Relaxed structures from a DFT study of TaBr5 adsorbed on Al-terminated Al3Ta(110)

They can include metastable forms and reference structures, such as a clean host or a free molecule. Learned potentials proposed many of the starting structures, and made any amorphous part.

A slab (Al66Br5Ta19, net moment 0.9 μB), relaxed in rev-vdW-DF2 with the first 48 atoms held:
90
Lattice="10.8783 0 0 -2.7196 12.8247 0 0 0 25" pbc="T T F"
Al 1.36 2.138 6
Al 4.079 2.138 6
Al 6.799 2.138 6
Al 9.518 2.138 6
Al -1.36 6.412 6
Al 1.36 6.412 6
Al 4.079 6.412 6
Al 6.799 6.412 6
Al -1.36 10.687 6
Al 1.36 10.687 6
Al 4.079 10.687 6
Al 6.799 10.687 6
Al 0 0 7.36
Ta 2.72 0 7.36
Al 5.439 0 7.36
Ta 8.159 0 7.36
Ta 0 4.275 7.36
Al 2.72 4.275 7.36
Ta 5.439 4.275 7.36
Al 8.159 4.275 7.36
Al 0 8.55 7.36
Ta 2.72 8.55 7.36
Al 5.439 8.55 7.36
Ta 8.159 8.55 7.36
Al 1.36 2.138 8.72
Al 4.079 2.138 8.72
Al 6.799 2.138 8.72
Al 9.518 2.138 8.72
Al -1.36 6.412 8.72
Al 1.36 6.412 8.72
Al 4.079 6.412 8.72
Al 6.799 6.412 8.72
Al -1.36 10.687 8.72
Al 1.36 10.687 8.72
Al 4.079 10.687 8.72
Al 6.799 10.687 8.72
Ta 0 0 10.079
Al 2.72 0 10.079
Ta 5.439 0 10.079
Al 8.159 0 10.079
Al 0 4.275 10.079
Ta 2.72 4.275 10.079
Al 5.439 4.275 10.079
Ta 8.159 4.275 10.079
Ta 0 8.55 10.079
Al 2.72 8.55 10.079
Ta 5.439 8.55 10.079
Al 8.159 8.55 10.079
Al 1.362 2.129 11.425
Al 4.077 2.128 11.427
Al 6.798 2.142 11.388
Al 9.521 2.142 11.389
Al -1.361 6.417 11.414
Al 1.36 6.412 11.417
Al 4.08 6.408 11.414
Al 6.799 6.412 11.412
Al -1.358 10.697 11.426
Al 1.358 10.696 11.425
Al 4.077 10.683 11.389
Al 6.8 10.682 11.388
Ta 8.159 0 12.773
Ta -0.005 4.264 12.77
Ta 5.446 4.256 12.765
Ta 2.726 8.561 12.771
Ta 8.153 8.569 12.765
Ta 2.72 0 12.927
Al 10.863 0.002 12.969
Al 2.72 4.261 13.031
Al 8.159 4.306 12.991
Al 5.44 8.519 12.991
Al 0.001 8.564 13.031
Al 2.736 12.823 12.969
Al 6.828 2.155 14.009
Al 9.489 2.156 14.01
Al 6.8 6.412 14.05
Al 4.11 10.669 14.01
Al 6.771 10.669 14.009
Al 1.326 2.166 14.127
Al 4.117 2.164 14.127
Al -1.357 6.418 14.056
Al 1.36 6.412 14.061
Al 4.078 6.407 14.056
Al -1.396 10.66 14.127
Al 1.395 10.659 14.127
Ta 2.72 0 15.973
Br 0.882 1.862 16.53
Br 4.553 1.867 16.533
Br -1.827 10.954 16.534
Br 1.84 10.964 16.531
Br 2.72 0.001 18.611

A slab (Al66Br5Ta19, net moment 0.9 μB), relaxed in rev-vdW-DF2 with the first 48 atoms held:
90
Lattice="10.8783 0 0 -2.7196 12.8247 0 0 0 25" pbc="T T F"
Al 1.36 2.138 6
Al 4.079 2.138 6
Al 6.799 2.138 6
Al 9.518 2.138 6
Al -1.36 6.412 6
Al 1.36 6.412 6
Al 4.079 6.412 6
Al 6.799 6.412 6
Al -1.36 10.687 6
Al 1.36 10.687 6
Al 4.079 10.687 6
Al 6.799 10.687 6
Al 0 0 7.36
Ta 2.72 0 7.36
Al 5.439 0 7.36
Ta 8.159 0 7.36
Ta 0 4.275 7.36
Al 2.72 4.275 7.36
Ta 5.439 4.275 7.36
Al 8.159 4.275 7.36
Al 0 8.55 7.36
Ta 2.72 8.55 7.36
Al 5.439 8.55 7.36
Ta 8.159 8.55 7.36
Al 1.36 2.138 8.72
Al 4.079 2.138 8.72
Al 6.799 2.138 8.72
Al 9.518 2.138 8.72
Al -1.36 6.412 8.72
Al 1.36 6.412 8.72
Al 4.079 6.412 8.72
Al 6.799 6.412 8.72
Al -1.36 10.687 8.72
Al 1.36 10.687 8.72
Al 4.079 10.687 8.72
Al 6.799 10.687 8.72
Ta 0 0 10.079
Al 2.72 0 10.079
Ta 5.439 0 10.079
Al 8.159 0 10.079
Al 0 4.275 10.079
Ta 2.72 4.275 10.079
Al 5.439 4.275 10.079
Ta 8.159 4.275 10.079
Ta 0 8.55 10.079
Al 2.72 8.55 10.079
Ta 5.439 8.55 10.079
Al 8.159 8.55 10.079
Al 1.358 2.146 11.425
Al 4.077 2.133 11.389
Al 6.8 2.133 11.388
Al 9.52 2.147 11.426
Al -1.358 6.404 11.425
Al 1.358 6.403 11.426
Al 4.078 6.417 11.388
Al 6.801 6.417 11.389
Al -1.36 10.687 11.417
Al 1.361 10.683 11.414
Al 4.079 10.687 11.412
Al 6.798 10.692 11.414
Ta 2.725 0.012 12.77
Ta 8.152 0.019 12.764
Ta 5.439 4.275 12.773
Ta 2.726 8.53 12.765
Ta 8.153 8.538 12.77
Ta 0 4.275 12.927
Al 0 0.014 13.03
Al 2.735 4.274 12.97
Al 8.143 4.276 12.97
Al 0 8.536 13.03
Al 5.439 8.581 12.99
Al 2.719 12.794 12.99
Al 4.109 2.119 14.01
Al 6.77 2.119 14.01
Al 4.109 6.431 14.009
Al 6.769 6.431 14.01
Al 4.079 10.687 14.049
Al 1.394 2.109 14.127
Al 9.481 2.111 14.127
Al 1.397 6.439 14.128
Al 9.484 6.44 14.127
Al -1.36 10.687 14.06
Al 1.358 10.682 14.056
Al 6.801 10.692 14.055
Ta 0.001 4.277 15.972
Br 1.831 2.408 16.532
Br 9.043 2.415 16.532
Br 1.837 6.139 16.533
Br 9.049 6.146 16.533
Br 0.001 4.28 18.611

A slab (Al66Br5Ta19, net moment 0.9 μB), relaxed in rev-vdW-DF2 with the first 48 atoms held:
90
Lattice="10.8783 0 0 -2.7196 12.8247 0 0 0 25" pbc="T T F"
Al 1.36 2.138 6
Al 4.079 2.138 6
Al 6.799 2.138 6
Al 9.518 2.138 6
Al -1.36 6.412 6
Al 1.36 6.412 6
Al 4.079 6.412 6
Al 6.799 6.412 6
Al -1.36 10.687 6
Al 1.36 10.687 6
Al 4.079 10.687 6
Al 6.799 10.687 6
Al 0 0 7.36
Ta 2.72 0 7.36
Al 5.439 0 7.36
Ta 8.159 0 7.36
Ta 0 4.275 7.36
Al 2.72 4.275 7.36
Ta 5.439 4.275 7.36
Al 8.159 4.275 7.36
Al 0 8.55 7.36
Ta 2.72 8.55 7.36
Al 5.439 8.55 7.36
Ta 8.159 8.55 7.36
Al 1.36 2.138 8.72
Al 4.079 2.138 8.72
Al 6.799 2.138 8.72
Al 9.518 2.138 8.72
Al -1.36 6.412 8.72
Al 1.36 6.412 8.72
Al 4.079 6.412 8.72
Al 6.799 6.412 8.72
Al -1.36 10.687 8.72
Al 1.36 10.687 8.72
Al 4.079 10.687 8.72
Al 6.799 10.687 8.72
Ta 0 0 10.079
Al 2.72 0 10.079
Ta 5.439 0 10.079
Al 8.159 0 10.079
Al 0 4.275 10.079
Ta 2.72 4.275 10.079
Al 5.439 4.275 10.079
Ta 8.159 4.275 10.079
Ta 0 8.55 10.079
Al 2.72 8.55 10.079
Ta 5.439 8.55 10.079
Al 8.159 8.55 10.079
Al 1.358 2.146 11.425
Al 4.077 2.133 11.389
Al 6.8 2.133 11.388
Al 9.52 2.147 11.427
Al -1.357 6.404 11.425
Al 1.358 6.403 11.426
Al 4.079 6.417 11.388
Al 6.802 6.417 11.389
Al -1.36 10.687 11.417
Al 1.36 10.683 11.414
Al 4.079 10.687 11.412
Al 6.798 10.691 11.414
Ta 2.726 0.012 12.77
Ta 8.152 0.018 12.765
Ta 5.439 4.275 12.773
Ta 2.727 8.531 12.764
Ta 8.153 8.539 12.77
Ta 0 4.275 12.928
Al 0 0.013 13.03
Al 2.736 4.274 12.969
Al 8.143 4.277 12.97
Al 0.001 8.536 13.03
Al 5.44 8.58 12.991
Al 2.72 12.794 12.991
Al 4.109 2.119 14.01
Al 6.77 2.119 14.009
Al 4.109 6.431 14.01
Al 6.771 6.43 14.011
Al 4.08 10.687 14.05
Al 1.394 2.109 14.127
Al 9.481 2.11 14.129
Al 1.398 6.44 14.127
Al 9.486 6.441 14.127
Al -1.359 10.687 14.061
Al 1.358 10.682 14.056
Al 6.802 10.693 14.056
Ta 0.003 4.273 15.973
Br 1.843 2.412 16.532
Br 9.052 2.404 16.536
Br 1.835 6.142 16.532
Br 9.042 6.136 16.529
Br 0.003 4.279 18.611

A slab (Al66Br5Ta19, net moment 1.1 μB), relaxed in rev-vdW-DF2 with the first 48 atoms held:
90
Lattice="10.8783 0 0 -2.7196 12.8247 0 0 0 25" pbc="T T F"
Al 1.36 2.138 6
Al 4.079 2.138 6
Al 6.799 2.138 6
Al 9.518 2.138 6
Al -1.36 6.412 6
Al 1.36 6.412 6
Al 4.079 6.412 6
Al 6.799 6.412 6
Al -1.36 10.687 6
Al 1.36 10.687 6
Al 4.079 10.687 6
Al 6.799 10.687 6
Al 0 0 7.36
Ta 2.72 0 7.36
Al 5.439 0 7.36
Ta 8.159 0 7.36
Ta 0 4.275 7.36
Al 2.72 4.275 7.36
Ta 5.439 4.275 7.36
Al 8.159 4.275 7.36
Al 0 8.55 7.36
Ta 2.72 8.55 7.36
Al 5.439 8.55 7.36
Ta 8.159 8.55 7.36
Al 1.36 2.138 8.72
Al 4.079 2.138 8.72
Al 6.799 2.138 8.72
Al 9.518 2.138 8.72
Al -1.36 6.412 8.72
Al 1.36 6.412 8.72
Al 4.079 6.412 8.72
Al 6.799 6.412 8.72
Al -1.36 10.687 8.72
Al 1.36 10.687 8.72
Al 4.079 10.687 8.72
Al 6.799 10.687 8.72
Ta 0 0 10.079
Al 2.72 0 10.079
Ta 5.439 0 10.079
Al 8.159 0 10.079
Al 0 4.275 10.079
Ta 2.72 4.275 10.079
Al 5.439 4.275 10.079
Ta 8.159 4.275 10.079
Ta 0 8.55 10.079
Al 2.72 8.55 10.079
Ta 5.439 8.55 10.079
Al 8.159 8.55 10.079
Al 1.367 2.135 11.408
Al 4.081 2.138 11.417
Al 6.799 2.148 11.389
Al 9.524 2.146 11.442
Al -1.354 6.404 11.439
Al 1.367 6.414 11.408
Al 4.081 6.413 11.417
Al 6.8 6.403 11.39
Al -1.361 10.682 11.416
Al 1.355 10.686 11.415
Al 4.078 10.691 11.418
Al 6.8 10.69 11.418
Ta 0.047 4.275 12.742
Ta 8.154 0.014 12.778
Ta 5.471 4.274 12.755
Ta 8.155 8.533 12.774
Ta 2.711 8.557 12.786
Ta -0.006 12.821 12.782
Al 5.425 0.013 12.976
Al 10.87 0.007 13.024
Al 2.755 4.276 13.027
Al 8.221 4.274 12.97
Al -0.009 8.54 13.021
Al 5.426 8.54 12.979
Al 6.809 2.121 14.022
Al 1.36 2.161 14.028
Al 1.363 6.39 14.028
Al 6.808 6.429 14.022
Al 4.048 2.145 14.119
Al 4.051 6.407 14.121
Al -1.376 10.679 14.053
Al 1.352 10.693 14.053
Al 4.085 10.693 14.059
Al 6.796 10.684 14.059
Al 9.532 2.134 14.196
Al -1.346 6.412 14.195
Ta 7.051 4.274 15.836
Br 5.076 2.331 16.392
Br 5.064 6.204 16.395
Br 9.012 2.499 16.569
Br 9.01 6.052 16.567
Br 6.833 4.274 18.396

A slab (Al66Br5Ta19, net moment 0.9 μB), relaxed in rev-vdW-DF2 with the first 48 atoms held:
90
Lattice="10.8783 0 0 -2.7196 12.8247 0 0 0 25" pbc="T T F"
Al 1.36 2.138 6
Al 4.079 2.138 6
Al 6.799 2.138 6
Al 9.518 2.138 6
Al -1.36 6.412 6
Al 1.36 6.412 6
Al 4.079 6.412 6
Al 6.799 6.412 6
Al -1.36 10.687 6
Al 1.36 10.687 6
Al 4.079 10.687 6
Al 6.799 10.687 6
Al 0 0 7.36
Ta 2.72 0 7.36
Al 5.439 0 7.36
Ta 8.159 0 7.36
Ta 0 4.275 7.36
Al 2.72 4.275 7.36
Ta 5.439 4.275 7.36
Al 8.159 4.275 7.36
Al 0 8.55 7.36
Ta 2.72 8.55 7.36
Al 5.439 8.55 7.36
Ta 8.159 8.55 7.36
Al 1.36 2.138 8.72
Al 4.079 2.138 8.72
Al 6.799 2.138 8.72
Al 9.518 2.138 8.72
Al -1.36 6.412 8.72
Al 1.36 6.412 8.72
Al 4.079 6.412 8.72
Al 6.799 6.412 8.72
Al -1.36 10.687 8.72
Al 1.36 10.687 8.72
Al 4.079 10.687 8.72
Al 6.799 10.687 8.72
Ta 0 0 10.079
Al 2.72 0 10.079
Ta 5.439 0 10.079
Al 8.159 0 10.079
Al 0 4.275 10.079
Ta 2.72 4.275 10.079
Al 5.439 4.275 10.079
Ta 8.159 4.275 10.079
Ta 0 8.55 10.079
Al 2.72 8.55 10.079
Ta 5.439 8.55 10.079
Al 8.159 8.55 10.079
Al 1.362 2.129 11.425
Al 4.078 2.128 11.426
Al 6.798 2.142 11.388
Al 9.521 2.142 11.389
Al -1.361 6.417 11.414
Al 1.36 6.412 11.417
Al 4.08 6.408 11.414
Al 6.799 6.412 11.412
Al -1.358 10.696 11.427
Al 1.358 10.696 11.425
Al 4.077 10.683 11.389
Al 6.8 10.682 11.388
Ta 8.159 0 12.773
Ta -0.006 4.264 12.77
Ta 5.446 4.256 12.764
Ta 2.725 8.561 12.77
Ta 8.152 8.568 12.765
Ta 2.719 0 12.928
Al 10.862 0.002 12.968
Al 2.72 4.261 13.031
Al 8.159 4.306 12.991
Al 5.439 8.519 12.991
Al 0 8.563 13.03
Al 2.736 12.823 12.97
Al 6.827 2.156 14.01
Al 9.488 2.156 14.01
Al 6.799 6.412 14.05
Al 4.108 10.669 14.01
Al 6.77 10.669 14.01
Al 1.324 2.166 14.127
Al 4.116 2.165 14.128
Al -1.358 6.418 14.056
Al 1.36 6.413 14.061
Al 4.078 6.407 14.056
Al -1.397 10.66 14.128
Al 1.394 10.659 14.127
Ta 2.718 0 15.973
Br 0.88 1.863 16.53
Br 4.551 1.865 16.534
Br -1.834 10.958 16.533
Br 1.835 10.961 16.531
Br 2.716 0 18.612
